Relaxed structures: amorphous SiO2/HfO2 with an oxide layer of 75% Ra and 25% Po

Each slab has the added oxide between SiO2 below and HfO2 above. Learned potentials melted, quenched and relaxed it. DFT then relaxed only its middle, for up to 12 steps.

A slab (Hf24O106Po2Ra6Si24), relaxed in r2SCAN:
162
Lattice="10.5 0 0 0 10.5 0 0 0 30" pbc="T T F"
O 1.71 0.561 5.256
O 2.025 3.406 5.383
O 2.77 6.049 5.646
O 9.518 6.581 5.636
O 8.828 3.955 5.694
O 10.242 9.147 5.73
O 4.935 7.755 5.759
O 2.35 8.626 5.764
Si 1.447 2 5.977
O 10.325 1.927 6.1
Si 1.227 9.735 6.099
O 7.623 1.511 6.204
Si 3.375 7.465 6.214
O 7.717 8.217 6.31
Si 2.111 4.739 6.36
Si 9.323 7.994 6.418
Si 8.882 2.516 6.471
Si 9.522 5.212 6.478
Si 6.15 8.318 6.73
O 5.924 9.937 6.823
O 0.576 4.932 6.858
Si 6.875 0.625 7.371
O 2.175 1.933 7.434
O 3.033 4.495 7.655
O 1.116 10.161 7.689
O 8.635 5.38 7.846
O 3.365 7.484 7.839
O 9.944 7.774 7.924
O 8.842 2.826 8.069
O 5.944 7.46 8.11
O 8.086 10.448 8.216
O 5.98 1.523 8.363
Si 1.67 0.915 8.586
Si 8.258 4.146 8.821
Si 4.543 7.228 8.929
O 6.67 3.954 9.044
Si 3.21 4.534 9.259
Si 5.67 2.716 9.413
Si 9.991 7.921 9.495
O 2.717 0.096 9.558
O 0.843 1.88 9.579
O 4.118 3.217 9.555
O 4.182 5.792 9.566
Si 8.576 10.462 9.8
O 9.857 9.461 9.883
O 0.838 7.203 10.037
O 8.7 7.178 10.131
O 1.851 4.776 10.183
O 8.776 4.479 10.301
O 5.174 7.897 10.338
O 9.13 1.29 10.525
O 7.348 9.958 10.707
O 6.011 2.011 10.812
Si 0.155 1.629 11.076
Si 8.612 5.887 11.077
Si 1.088 5.963 11.06
Si 2.562 10.403 11.178
O 1.061 0.331 11.619
O 7.077 6.089 11.707
Si 5.918 7.358 11.69
O 2.902 8.886 11.677
O 3.625 0.947 11.799
O 10.099 5.83 11.865
Si 5.114 1.524 12.072
O 0.119 2.732 12.205
O 2.103 6.394 12.24
Si 7.229 9.98 12.344
O 4.626 6.965 12.641
O 6.758 8.414 12.597
Si 3.093 7.635 12.707
O 5.96 0.374 12.812
O 4.907 2.852 12.937
O 8.527 10.438 13.135
Po 3.091 3.074 13.976
Po 9.046 2.251 14.231
O 2.668 7.992 14.191
O 3.179 1.33 14.919
O 0.249 1.591 14.998
Ra 6.385 6.078 14.955
O 4.458 4.045 15.089
Ra 0.486 5.74 15.219
Ra 9.711 9.491 15.292
O 8.788 3.96 15.447
O 8.005 1.5 15.84
O 1.951 3.536 15.875
O 5.126 8.091 16.043
O 8.695 7.037 16.054
Hf 3.206 7.95 16.206
O 2.98 5.99 16.31
Hf 1.885 1.452 16.553
O 1.059 8.09 16.629
Hf 3.721 4.24 16.969
O 2.825 10.113 17.038
Hf 7.95 3.097 17.221
O 5.899 4.042 17.286
O 0.435 0.336 17.516
O 8.509 9.393 17.718
O 3.031 2.493 17.916
Hf 8.581 7.378 17.936
Ra 5.442 9.997 17.916
O 9.557 2.521 18.231
O 8.155 5.03 18.204
Hf 1.424 9.069 18.341
O 3.194 7.936 18.363
O 7.239 1.488 18.56
Hf 9.239 0.503 18.819
O 4.116 5.306 18.753
O 6.725 7.208 18.765
O 10.361 7.309 18.902
Hf 6.154 5.212 18.99
O 0.138 9.95 19.794
Ra 10.257 4.461 20.004
O 6.3 3.704 20.216
Hf 3.429 7.214 20.27
Ra 3.49 3.3 20.44
O 1.808 8.392 20.447
O 4.974 8.677 20.409
O 8.341 8.933 20.364
Hf 6.927 1.891 20.552
Hf 6.696 7.87 20.727
Hf 10.197 8.143 20.735
O 8.76 1.125 20.841
O 5.417 6.147 20.939
O 5.336 0.945 21
O 2.072 5.764 20.989
O 8.846 6.389 21.054
O 0.062 2.122 22.66
O 3.568 2.118 22.666
O 7.068 2.125 22.671
O 0.067 7.368 22.656
O 3.576 7.367 22.661
O 7.083 7.373 22.665
O 0.069 10.094 22.85
O 0.072 4.84 22.857
O 3.573 4.839 22.862
O 7.072 4.846 22.868
O 3.575 10.091 22.853
O 7.073 10.095 22.86
Hf 1.821 0.707 23.139
Hf 8.821 0.714 23.145
Hf 1.822 5.953 23.143
Hf 8.825 5.961 23.147
Hf 5.323 0.71 23.151
Hf 5.323 5.958 23.15
Hf 0.068 3.369 24.249
Hf 0.073 8.622 24.24
Hf 3.574 8.62 24.244
Hf 7.078 8.623 24.25
Hf 3.569 3.368 24.253
Hf 7.07 3.375 24.258
O 1.813 2.073 24.614
O 5.316 2.076 24.627
O 8.821 2.08 24.623
O 1.822 7.325 24.609
O 5.328 7.326 24.62
O 8.833 7.329 24.622
O 1.82 4.516 24.677
O 5.317 4.519 24.682
O 8.822 4.524 24.678
O 1.824 9.767 24.664
O 5.323 9.767 24.674
O 8.826 9.773 24.671

A slab (Hf24O106Po2Ra6Si24), relaxed in r2SCAN:
162
Lattice="10.5 0 0 0 10.5 0 0 0 30" pbc="T T F"
O 8.546 9.016 5.144
O 9.991 1.163 5.34
O 8.214 6.169 5.373
O 1.482 3.083 5.769
O 9.409 3.753 5.786
Si 7.879 7.685 5.907
Si 9.007 10.452 5.895
O 6.736 4.058 5.969
O 7.59 0.715 6.112
Si 10.462 2.546 6.13
O 2.165 5.665 6.052
O 6.249 7.796 6.062
Si 8.198 4.75 6.216
O 4.088 3.887 6.389
O 3.49 7.952 6.356
Si 2.477 4.132 6.537
O 5.176 10.099 6.578
Si 4.969 8.501 6.8
Si 5.566 3.624 7.018
Si 2.273 7.023 6.95
O 0.841 7.789 7
Si 6.334 0.602 7.13
O 9.816 9.944 7.22
O 5.664 2.043 7.33
O 8.616 7.689 7.345
O 10.492 2.224 7.712
Si 10.016 8.405 7.721
O 8.33 4.993 7.833
O 2.137 4.033 8.122
O 5.89 4.426 8.417
O 4.992 8.235 8.389
O 6.987 0.029 8.495
O 2.608 6.528 8.476
Si 7.31 4.896 9.097
Si 0.208 1.688 9.193
Si 2.015 5.206 9.239
O 1.499 0.701 9.332
O 10.024 8.329 9.309
O 9.344 0.909 9.424
O 0.466 5.361 9.74
O 4.1 10.271 9.742
Si 7.861 0.506 9.796
O 6.801 6.249 9.782
Si 4.444 8.665 9.897
O 8.417 4.256 10.154
Si 2.83 0.649 10.289
O 0.242 2.86 10.313
O 3.281 2.171 10.395
O 7.15 1.74 10.545
O 2.987 4.828 10.47
Si 10.013 4.311 10.627
O 3.002 8.184 10.622
Si 9.37 8.638 10.746
O 8.207 9.778 10.794
O 5.671 8.221 10.921
O 5.302 3.633 11.039
Si 3.669 3.537 11.167
Si 6.828 7.065 11.157
O 8.434 7.444 11.362
O 0.276 8.852 11.55
Si 6.361 2.556 11.68
Si 1.955 8.846 11.749
O 2.349 10.444 11.701
O 10.175 4.615 12.188
O 6.483 6.167 12.471
O 5.525 1.501 12.57
O 3.204 3.402 12.696
O 7.264 3.531 12.663
O 2.037 8.043 13.146
Po 0.26 6.7 13.348
Si 6.702 4.863 13.45
Hf 4.583 2.479 14.015
Ra 0.907 2.942 14.14
O 5.321 4.448 14.178
O 9.449 7.927 14.3
O 7.785 5.336 14.617
O 3.093 1.716 14.907
O 0.819 5.601 14.868
Po 7.665 7.225 15.538
O 5.76 1.96 15.564
O 8.524 1.89 15.895
Si 7.053 1.869 16.568
Ra 9.433 10.018 16.696
Ra 4.522 4.606 16.84
O 9.092 7.036 16.844
Ra 3.922 0.093 16.876
Ra 9.434 4.285 16.986
O 6.329 6.761 17.071
O 1.548 3.571 17.184
O 6.821 0.4 17.309
O 6.883 3.253 17.459
O 1.225 10.308 17.574
Ra 1.342 7.035 18.317
O 3.022 5.128 19.034
O 5.521 8.827 18.983
O 3.02 1.697 19.053
Hf 1.792 3.484 19.108
O 8.068 8.757 19.084
O 8.186 1.671 19.22
O 5.606 5.129 19.152
O 8.076 5.302 19.181
Hf 6.66 7 19.184
O 2.829 9.006 19.177
O 5.619 1.777 19.258
Hf 6.691 10.488 19.429
Hf 1.63 0.191 19.467
O 0.204 4.658 19.506
Hf 6.814 3.468 19.57
O 0.541 2.01 19.849
O 10.386 7.156 20.412
O 10.395 10.168 20.367
Hf 4.138 5.288 20.721
Hf 9.345 5.415 20.71
O 5.33 7.024 20.713
Hf 4.106 8.706 20.682
Hf 9.358 1.55 20.751
Hf 4.221 1.779 20.774
Hf 9.159 8.644 20.772
O 5.275 10.456 20.927
O 2.812 3.482 21.137
O 5.405 3.51 21.061
O 8.32 3.467 21.127
O 2.751 0.084 21.236
O 2.884 6.971 21.213
O 7.917 6.986 21.174
O 7.97 10.469 21.197
O 3.952 1.734 22.852
O 9.204 1.737 22.86
O 3.951 5.239 22.853
O 9.201 5.24 22.86
O 3.953 8.737 22.852
O 9.203 8.736 22.859
O 1.423 5.241 23.049
O 1.424 1.742 23.051
O 6.676 1.744 23.051
O 6.675 5.243 23.052
O 1.425 8.741 23.05
O 6.677 8.743 23.053
Hf 2.538 3.492 23.336
Hf 7.79 3.492 23.343
Hf 2.539 6.991 23.337
Hf 7.791 6.992 23.345
Hf 2.54 10.491 23.337
Hf 7.792 10.492 23.344
Hf 5.203 1.74 24.437
Hf 10.456 1.741 24.444
Hf 5.204 5.241 24.437
Hf 10.456 5.241 24.442
Hf 5.204 8.741 24.438
Hf 10.456 8.74 24.442
O 3.909 3.489 24.807
O 9.16 3.493 24.816
O 3.91 6.993 24.808
O 9.161 6.993 24.819
O 3.91 10.489 24.81
O 9.162 10.489 24.817
O 1.102 3.492 24.864
O 6.35 3.492 24.865
O 1.103 6.99 24.863
O 6.35 6.991 24.865
O 1.102 10.492 24.863
O 6.35 10.494 24.864

A slab (Hf24O106Po2Ra6Si24), relaxed in r2SCAN:
162
Lattice="10.5 0 0 0 10.5 0 0 0 30" pbc="T T F"
O 1.194 2.421 5.307
O 9.444 0.815 5.667
O 3.773 2.955 5.732
O 1.853 4.984 5.69
O 1.628 7.661 5.785
O 5.391 8.342 5.941
Si 2.246 3.444 6.025
O 3.962 6.274 6.011
O 7.312 9.922 5.966
O 5.031 0.62 6.081
Si 0.433 1.247 6.129
O 1.341 10.381 6.086
O 9.752 8.802 6.255
Si 2.404 6.354 6.38
O 6.418 5.698 6.512
Si 0.856 8.887 6.523
Si 8.786 10.09 6.518
Si 4.861 2.137 6.639
Si 5.823 9.786 6.554
O 6.269 3.005 6.651
Si 5.295 6.881 6.654
Si 6.443 4.4 7.504
O 0.125 1.775 7.632
O 2.088 3.343 7.624
O 2.34 6.485 8.009
O 1.108 8.76 8.121
O 8.699 10.322 8.134
O 4.353 1.982 8.19
O 5.719 9.681 8.183
O 5.27 7.155 8.256
O 5.158 4.375 8.5
O 7.704 4.504 8.535
Si 0.986 2.712 8.612
Si 1.553 7.498 9.022
Si 5.941 8.342 9.112
Si 4.571 3.096 9.319
O 0.121 3.906 9.259
O 7.556 8.278 9.31
O 0.341 6.637 9.573
Si 8.317 9.707 9.561
O 1.329 1.713 9.821
O 3.205 3.596 9.999
O 7.309 0.284 10.239
Si 7.734 4.692 10.18
Si 0.099 5.197 10.242
O 2.5 8.008 10.225
O 5.561 2.409 10.416
O 9.566 9.407 10.532
O 5.341 8.385 10.595
O 9.061 5.483 10.694
O 6.36 5.354 10.815
O 7.977 3.3 10.97
Si 6.302 1.143 11.145
O 2.497 10.479 11.235
Si 1.526 1.256 11.345
O 1.294 4.911 11.334
Si 2.623 3.967 11.468
Si 2.399 8.902 11.574
O 5.091 0.223 11.692
Si 5.17 9.122 12.03
Si 10.14 9.603 12.043
O 0.167 0.684 12.068
O 2.163 2.54 12.145
O 3.884 4.723 12.139
Si 5.475 5.133 12.206
O 0.946 8.634 12.236
O 7.148 1.577 12.491
O 3.686 8.611 12.537
Si 7.66 3.156 12.576
O 6.231 3.902 12.948
O 5.511 6.46 13.097
O 6.339 9.083 13.123
O 9.079 9.289 13.198
O 8.721 3.5 13.661
Po 7.735 7.671 13.903
Po 5.447 1.425 14.665
Ra 9.46 1.155 14.792
Hf 4.427 6.748 14.915
O 3.857 2.616 15.013
O 1.257 10.482 15.032
O 2.618 5.848 15.075
O 6.353 7.644 15.419
O 8.829 7.574 15.609
O 4.298 0.189 15.715
Hf 2.41 1.144 15.931
O 5.015 5.176 15.907
O 3.741 8.251 15.89
O 6.637 2.103 16.027
O 1.553 2.907 16.123
Hf 3.156 4.251 16.143
Ra 0.988 7.8 16.292
O 7.798 10.106 16.38
Ra 7.822 4.482 16.491
O 9.117 2.154 17.134
Hf 7.417 8.31 17.198
Hf 4.132 9.477 17.464
O 2.529 0.478 17.806
Hf 7.64 1.055 17.866
O 3.284 4.208 18.055
O 5.625 8.329 18.113
O 5.614 0.409 18.209
O 0.478 5.943 18.199
O 7.626 6.54 18.218
O 2.708 8.269 18.267
O 6.945 2.869 18.681
O 0.115 9.451 18.683
Ra 0.666 2.842 18.77
O 7.81 9.606 18.967
Hf 1.958 9.563 19.643
Ra 4.324 2.363 19.69
O 8.906 1.297 19.751
Ra 3.713 6.261 19.813
O 3.941 9.89 19.814
Hf 5.901 9.718 19.986
O 9.016 4.69 20.053
Hf 0.171 6.175 20.053
Hf 7.596 6.309 20.164
Hf 9.521 9.829 20.206
Hf 7.905 2.974 20.361
O 9.093 7.637 20.381
O 0.97 0.57 20.613
O 6.472 1.012 20.74
O 6.482 4.539 20.703
O 1.34 4.695 20.68
O 6.291 7.81 20.683
O 1.353 7.876 20.652
O 4.979 2.698 22.328
O 10.229 2.699 22.326
O 4.978 6.201 22.326
O 10.228 6.201 22.325
O 4.978 9.698 22.325
O 10.228 9.701 22.325
O 2.257 2.692 22.522
O 7.506 2.693 22.523
O 2.256 6.19 22.522
O 7.507 6.191 22.524
O 2.256 9.692 22.522
O 7.506 9.692 22.521
Hf 1.143 0.942 22.811
Hf 6.393 0.941 22.81
Hf 1.144 4.442 22.81
Hf 6.394 4.443 22.811
Hf 1.144 7.942 22.808
Hf 6.394 7.942 22.81
Hf 3.729 2.691 23.912
Hf 8.98 2.692 23.912
Hf 3.729 6.191 23.911
Hf 8.98 6.192 23.91
Hf 3.729 9.69 23.91
Hf 8.979 9.692 23.911
O 2.584 0.941 24.336
O 5.025 0.944 24.282
O 7.834 0.942 24.335
O 10.275 0.947 24.284
O 2.583 4.441 24.337
O 5.024 4.446 24.283
O 7.834 4.442 24.339
O 10.275 4.447 24.28
O 2.584 7.94 24.334
O 5.024 7.946 24.283
O 7.835 7.942 24.336
O 10.275 7.947 24.281

A slab (Hf24O106Po2Ra6Si24), relaxed in r2SCAN:
162
Lattice="10.5 0 0 0 10.5 0 0 0 30" pbc="T T F"
O 4.05 3.231 5.266
O 6.595 4.036 5.339
O 1.349 4.02 5.519
O 7.47 6.649 5.529
O 6.12 1.372 5.676
O 3.249 5.728 5.749
O 5.039 7.69 5.684
Si 5.555 2.891 5.851
O 9.084 4.483 5.937
O 6.96 9.418 5.886
Si 2.902 4.169 5.999
Si 7.578 5.099 6.103
Si 6.583 7.89 6.166
O 8.576 0.774 6.357
Si 0.034 3.964 6.503
Si 3.808 7.034 6.513
Si 7.029 0.372 6.612
O 2.605 8.134 6.623
O 0.008 2.388 6.891
O 0.534 10.145 6.855
Si 9.966 0.881 7.168
O 5.448 2.96 7.457
Si 1.488 8.949 7.509
O 2.979 3.756 7.59
O 6.995 5.216 7.638
O 0.316 5.029 7.695
O 6.71 7.757 7.79
O 4.504 6.445 7.887
O 0.514 7.755 8.065
O 6.599 0.377 8.236
Si 4.164 3.02 8.414
Si 6.077 6.374 8.357
O 2.411 9.719 8.594
O 9.461 0.794 8.697
Si 0.559 6.25 8.706
O 3.743 1.508 8.823
O 1.263 1.692 9.305
Si 2.517 0.646 9.379
O 4.332 3.966 9.735
Si 6.924 0.213 9.818
O 1.598 5.51 9.806
O 9.795 6.511 9.797
O 6.178 6.459 9.931
O 9.479 3.217 10.14
Si 9.693 10.362 10.091
O 7.249 1.73 10.24
O 0.446 9.347 10.221
O 8.212 9.738 10.171
Si 0.259 2.272 10.469
O 7.154 4.229 10.619
Po 3.85 5.944 10.597
O 5.705 10.156 10.699
O 2.62 0.13 10.907
Si 8.046 2.934 10.922
O 2.635 7.867 10.895
O 10.089 0.995 11.203
Si 1.804 9.199 11.229
Si 6.722 5.62 11.261
O 1.239 3.209 11.352
Si 1.287 4.824 11.361
Si 9.539 6.642 11.427
O 8.015 6.31 11.855
O 10.498 5.454 12.028
O 2.702 5.157 12.073
O 5.318 5.523 12.056
O 9.85 8.01 12.183
Si 5.842 9.785 12.347
O 8.184 2.692 12.507
Po 3.964 1.856 12.622
O 5.903 8.264 12.665
O 1.462 9.286 12.794
O 7.019 0.307 12.873
O 4.452 10.428 13.03
O 5.721 2.57 13.423
Si 7.203 1.796 13.527
Si 0.066 8.677 13.547
Ra 3.702 7.336 14.034
O 2.909 2.072 14.197
O 9.83 9.875 14.245
O 0.566 7.513 14.512
O 7.728 1.837 15.008
O 2.309 5.723 15.475
Ra 1.639 0.219 15.915
O 2.871 8.405 16.245
Ra 8.678 3.942 16.441
Hf 1.276 7.079 16.419
Ra 3.148 3.735 16.465
Ra 8.407 10.157 16.463
O 4.993 5.568 17.066
O 0.142 8.784 17.052
O 10.223 1.743 17.159
O 10.465 5.708 17.252
Ra 4.996 8.672 17.853
O 4.022 0.557 18.6
O 6.755 0.444 18.705
O 1.698 7.134 18.722
O 6.795 3.507 18.753
O 6.81 6.818 18.754
O 1.434 0.201 18.861
O 4.222 3.481 18.878
O 1.505 3.622 18.878
O 9.488 3.727 18.897
Hf 5.544 5.183 18.856
Hf 0.344 8.897 19.015
Hf 0.149 1.945 19.093
Hf 0.128 5.431 19.241
O 9.339 10.168 19.179
Hf 5.369 1.86 19.3
O 9.613 7.37 19.488
O 3.972 5.657 20.105
O 3.856 8.82 20.195
Hf 2.863 0.172 20.322
Hf 7.858 0.189 20.371
Hf 2.822 3.618 20.406
Hf 8.083 3.611 20.417
Hf 7.873 6.969 20.416
O 9.165 1.845 20.507
Hf 2.753 7.188 20.481
O 9.167 5.315 20.712
O 4.003 1.844 20.808
O 1.487 1.919 20.836
O 7.078 8.848 20.848
O 6.663 1.888 20.913
O 6.651 5.259 20.869
O 1.492 5.365 20.878
O 1.37 8.875 20.873
O 2.631 0.113 22.55
O 7.88 0.114 22.543
O 7.878 3.611 22.545
O 2.626 7.108 22.544
O 7.876 7.109 22.539
O 2.629 3.609 22.551
O 0.101 0.113 22.744
O 5.348 0.109 22.741
O 0.098 3.61 22.745
O 5.347 3.608 22.743
O 0.095 7.11 22.733
O 5.346 7.109 22.733
Hf 1.215 1.862 23.035
Hf 6.464 1.859 23.028
Hf 1.212 5.362 23.028
Hf 6.462 5.36 23.022
Hf 1.212 8.859 23.026
Hf 6.462 8.859 23.02
Hf 3.877 0.107 24.135
Hf 9.126 0.109 24.131
Hf 3.876 3.608 24.136
Hf 9.123 3.61 24.134
Hf 3.875 7.107 24.128
Hf 9.123 7.11 24.125
O 2.578 1.863 24.514
O 7.827 1.862 24.505
O 2.576 5.363 24.506
O 5.02 5.361 24.55
O 7.825 5.365 24.501
O 2.578 8.858 24.5
O 7.827 8.861 24.496
O 5.021 1.857 24.554
O 10.269 1.86 24.558
O 10.268 5.363 24.552
O 5.022 8.855 24.55
O 10.27 8.857 24.55

A slab (Hf24O106Po2Ra6Si24), relaxed in r2SCAN:
162
Lattice="10.5 0 0 0 10.5 0 0 0 30" pbc="T T F"
O 5.556 5.339 5.248
O 2.915 6.08 5.275
O 3.831 10.454 5.287
O 4.749 7.971 5.369
O 6.627 9.704 5.391
O 1.243 9.675 5.522
O 7.293 3.114 5.8
Si 4.431 6.442 5.753
O 9.223 9.119 5.79
Si 5.069 9.499 5.827
O 1.045 4.351 5.909
O 0.517 7.113 5.907
Si 2.395 0.167 6.085
O 1.891 1.73 6.14
O 9.864 2.401 6.211
Si 6.113 4.17 6.246
Si 1.555 5.878 6.164
Si 0.204 8.68 6.299
Si 7.862 9.688 6.468
Si 0.844 2.901 6.645
O 4.822 3.277 6.719
Si 8.362 2.306 6.777
O 8.015 0.734 6.957
O 4.457 6.346 7.367
O 5.171 9.845 7.426
O 6.718 4.893 7.585
O 2.683 10.059 7.572
O 1.917 5.953 7.745
O 7.599 8.615 7.683
O 0.293 8.938 7.906
O 8.348 3.036 8.248
Si 4.509 2.993 8.298
O 0.941 3.118 8.258
Si 3.371 5.82 8.43
Si 4.021 10.445 8.408
O 3.85 1.557 8.497
Si 7.117 3.914 8.829
O 3.652 4.265 8.848
O 5.886 2.9 9.124
Si 7.641 8.128 9.213
O 1.159 0.844 9.313
Si 0.574 9.82 9.307
O 6.507 7.025 9.594
Si 0.655 2.392 9.71
O 3.565 6.777 9.674
O 9.068 7.438 9.663
O 4.116 9.773 9.855
O 7.313 4.636 10.238
O 1.637 8.944 10.194
O 7.288 9.329 10.248
O 9.702 10.031 10.178
O 9.806 2.327 10.507
O 0.016 5.505 10.625
O 1.637 3.335 10.738
Si 6.75 6.021 10.841
Si 3.031 9.277 10.954
Si 9.521 6.713 11.063
Si 8.394 10.127 11.118
Si 3.778 6.53 11.232
Si 1.144 4.716 11.51
O 5.275 5.891 11.589
O 2.614 5.529 11.712
O 7.521 0.868 11.768
O 8.025 6.436 11.776
O 3.621 8.015 11.825
O 2.923 10.421 12.067
O 10.394 7.524 12.152
O 8.785 9.41 12.569
O 0.657 4.47 12.994
Ra 9.978 2.022 13.111
Ra 3.779 3.406 13.125
Si 10.055 8.619 13.332
O 0.73 9.778 13.329
Po 6.589 0.049 13.538
Si 2.227 10.428 13.553
O 2.124 1.5 13.886
O 5.154 1.317 14.008
O 7.888 0.93 14.648
O 9.803 8.028 14.769
O 3.029 9.804 14.793
O 0.539 3.254 15.29
Po 10.114 5.053 15.289
O 3.946 3.176 15.699
Hf 3.47 1.291 15.757
O 1.819 1.209 16.851
Ra 6.92 2.302 16.878
O 9.346 4.17 17.044
Ra 1.415 8.925 17.02
Hf 0.263 2.398 17.149
O 4.604 0.688 17.201
O 9.407 1.103 17.328
Ra 8.457 7.816 18.051
Ra 3.751 4.452 18.396
O 2.339 6.913 18.814
O 7.489 5.541 18.878
O 0.282 2.97 19.04
O 7.689 10.098 18.95
O 5.502 2.434 19.079
O 10.285 6.076 19.074
O 5.081 6.501 19.145
O 10.431 9.671 19.105
O 8.165 2.617 19.249
Hf 4.262 0.784 19.251
O 5.222 9.45 19.266
O 2.692 9.777 19.378
Hf 9.146 0.781 19.492
Hf 9.092 4.487 19.458
O 2.768 1.99 19.785
Hf 3.849 7.985 19.752
O 7.606 7.83 20.548
O 2.337 4.617 20.624
Hf 6.449 6.119 20.615
Hf 1.164 6.301 20.552
Hf 6.649 2.623 20.747
Hf 1.127 9.521 20.724
Hf 6.658 9.601 20.713
Hf 1.367 2.883 20.782
O 0.182 0.934 21.089
O 5.201 0.863 21.135
O 7.827 0.86 21.096
O 5.313 4.362 21.135
O 7.785 4.412 21.084
O 10.367 4.445 21.171
O 2.434 7.894 21.18
O 10.444 7.931 21.198
O 5.199 7.887 21.293
O 1.119 2.66 22.845
O 6.37 2.66 22.843
O 1.121 6.16 22.847
O 6.371 6.162 22.845
O 1.124 9.655 22.85
O 6.371 9.658 22.846
O 3.843 2.668 23.039
O 9.092 2.659 23.037
O 3.841 6.171 23.041
O 9.093 6.163 23.041
O 3.843 9.665 23.04
O 9.095 9.659 23.04
Hf 4.958 0.916 23.326
Hf 10.209 0.91 23.328
Hf 4.958 4.419 23.327
Hf 10.208 4.411 23.328
Hf 4.96 7.917 23.329
Hf 10.212 7.911 23.332
Hf 2.372 2.666 24.429
Hf 7.62 2.659 24.427
Hf 2.372 6.167 24.433
Hf 7.623 6.161 24.43
Hf 2.375 9.664 24.434
Hf 7.624 9.659 24.43
O 1.077 0.916 24.802
O 6.325 0.914 24.802
O 1.077 4.417 24.803
O 6.326 4.415 24.801
O 1.081 7.911 24.808
O 6.331 7.912 24.803
O 3.519 0.918 24.852
O 8.768 0.91 24.852
O 3.519 4.418 24.853
O 8.768 4.408 24.851
O 3.524 7.918 24.86
O 8.773 7.912 24.858

A slab (Hf24O106Po2Ra6Si24), relaxed in r2SCAN:
162
Lattice="10.5 0 0 0 10.5 0 0 0 30" pbc="T T F"
O 7.792 6.409 5.319
O 9.318 0.576 5.433
O 5.131 6.697 5.427
O 4.4 3.028 5.509
O 6.5 4.325 5.472
O 0.735 9.336 5.457
O 9.634 3.344 5.603
O 1.735 3.892 5.694
O 2.828 7.731 5.716
O 7.236 1.981 5.758
O 10.344 5.91 5.81
Si 6.416 5.857 5.894
Si 8.843 1.992 6.093
Si 5.953 2.95 6.074
O 9.013 8.357 6.072
Si 0.259 4.372 6.213
Si 9.833 9.723 6.169
Si 9.035 6.769 6.274
Si 2.049 9.017 6.314
Si 3.193 3.701 6.422
O 2.794 10.474 6.421
Si 3.943 6.858 6.529
O 3.531 5.275 6.903
O 3.059 2.506 7.545
O 6.294 5.914 7.523
O 9.304 1.963 7.662
O 5.747 2.725 7.663
Si 2.815 0.906 7.774
O 0.318 4.396 7.841
O 8.743 6.346 7.847
O 4.352 7.884 7.766
O 1.593 8.544 7.797
O 9.842 10.011 7.769
Si 10.226 0.905 8.496
O 1.346 0.961 8.465
Si 7.461 5.685 8.625
O 3.918 0.04 8.659
O 7.516 4.09 8.942
Si 4.276 8.958 8.989
Si 6.287 3.034 9.151
O 1.392 6.359 9.305
Si 1.574 7.95 9.28
Si 0.447 4.982 9.37
O 5.725 8.894 9.696
O 7.052 6.557 9.936
O 3.052 8.358 9.923
O 9.74 1.095 9.989
O 6.749 1.703 9.972
O 5.127 3.737 10.07
O 1.382 3.896 10.185
O 9.632 5.235 10.197
O 0.503 8.695 10.227
O 8.345 8.833 10.377
Si 6.896 8.097 10.484
Si 9.726 8.769 11.255
O 3.181 2.543 11.481
Si 9.793 1.206 11.578
Si 6.816 1.417 11.592
Si 1.692 3.224 11.608
Si 4.597 3.356 11.568
O 0.52 2.158 12.038
O 6.534 7.881 12.042
O 6.369 10.459 12.045
O 8.352 1.802 12.08
O 9.948 10.181 12.1
O 5.823 2.53 12.258
O 9.82 7.61 12.33
Ra 8.329 5.422 12.372
O 4.34 4.676 12.486
Ra 2.292 7.579 12.651
O 1.798 4.32 12.829
Si 6.037 9.145 13.067
O 4.483 8.919 13.342
Si 3.218 4.518 13.739
O 7.013 9.201 14.32
O 3.542 3.156 14.503
O 3.085 5.852 14.579
O 8.935 6.45 14.845
Po 9.468 8.388 14.88
O 0.962 8.053 14.965
O 4.315 0.586 15.859
Ra 3.67 8.515 15.98
Ra 7.03 0.335 16.536
Po 3.623 2.272 16.468
Ra 0.632 5.684 16.53
Ra 6.975 5.756 16.747
O 5.416 3.089 16.891
O 9.196 8.483 16.884
O 5.827 8.28 17.192
O 9.067 4.164 17.267
O 3.537 1.892 18.699
O 3.364 6.915 18.709
O 7.743 2.083 18.809
O 0.558 9.741 18.829
O 5.704 0.793 18.86
O 0.527 2.045 18.947
O 0.785 4.537 18.862
O 0.483 7.195 18.869
O 7.646 7.163 18.918
O 3.936 9.41 18.944
O 7.596 9.684 18.859
Hf 5.71 2.863 19.001
Hf 9.373 3.306 19.002
Hf 5.896 8.567 19.119
Hf 9.325 8.558 19.076
O 6.825 4.537 19.332
O 4.125 4.254 19.36
Hf 2.149 8.554 19.377
Hf 2.231 3.286 19.554
Hf 4.143 0.48 20.365
Hf 0.439 0.639 20.45
Hf 7.463 0.652 20.369
O 9.266 4.753 20.444
Hf 0.477 5.889 20.45
Hf 3.809 5.957 20.381
Hf 7.597 5.945 20.477
O 9.249 9.978 20.591
O 5.654 6.985 20.676
O 2.252 10.029 20.732
O 5.791 9.842 20.847
O 9.235 1.992 20.907
O 5.67 2.109 20.923
O 2.182 4.785 20.922
O 9.291 7.28 20.876
O 2.204 1.99 20.993
O 2.174 7.3 20.952
O 0.468 0.859 22.579
O 3.965 0.86 22.579
O 7.466 0.861 22.581
O 0.468 6.11 22.571
O 3.968 6.111 22.571
O 7.469 6.111 22.573
O 0.468 3.386 22.769
O 3.964 3.386 22.766
O 7.466 3.387 22.769
O 0.467 8.637 22.769
O 3.972 8.639 22.768
O 7.471 8.64 22.765
Hf 2.216 2.268 23.061
Hf 5.715 2.271 23.059
Hf 9.216 2.271 23.06
Hf 2.22 7.523 23.052
Hf 5.721 7.523 23.052
Hf 9.218 7.522 23.055
Hf 0.469 4.858 24.157
Hf 3.967 4.859 24.155
Hf 7.468 4.859 24.157
Hf 0.468 10.106 24.163
Hf 3.97 10.106 24.162
Hf 7.469 10.107 24.163
O 2.215 0.899 24.537
O 5.713 0.903 24.535
O 9.22 0.901 24.535
O 2.216 6.151 24.524
O 5.718 6.154 24.526
O 9.22 6.152 24.529
O 2.218 3.709 24.586
O 5.715 3.713 24.581
O 9.216 3.711 24.584
O 2.22 8.957 24.582
O 5.723 8.96 24.584
O 9.216 8.958 24.587
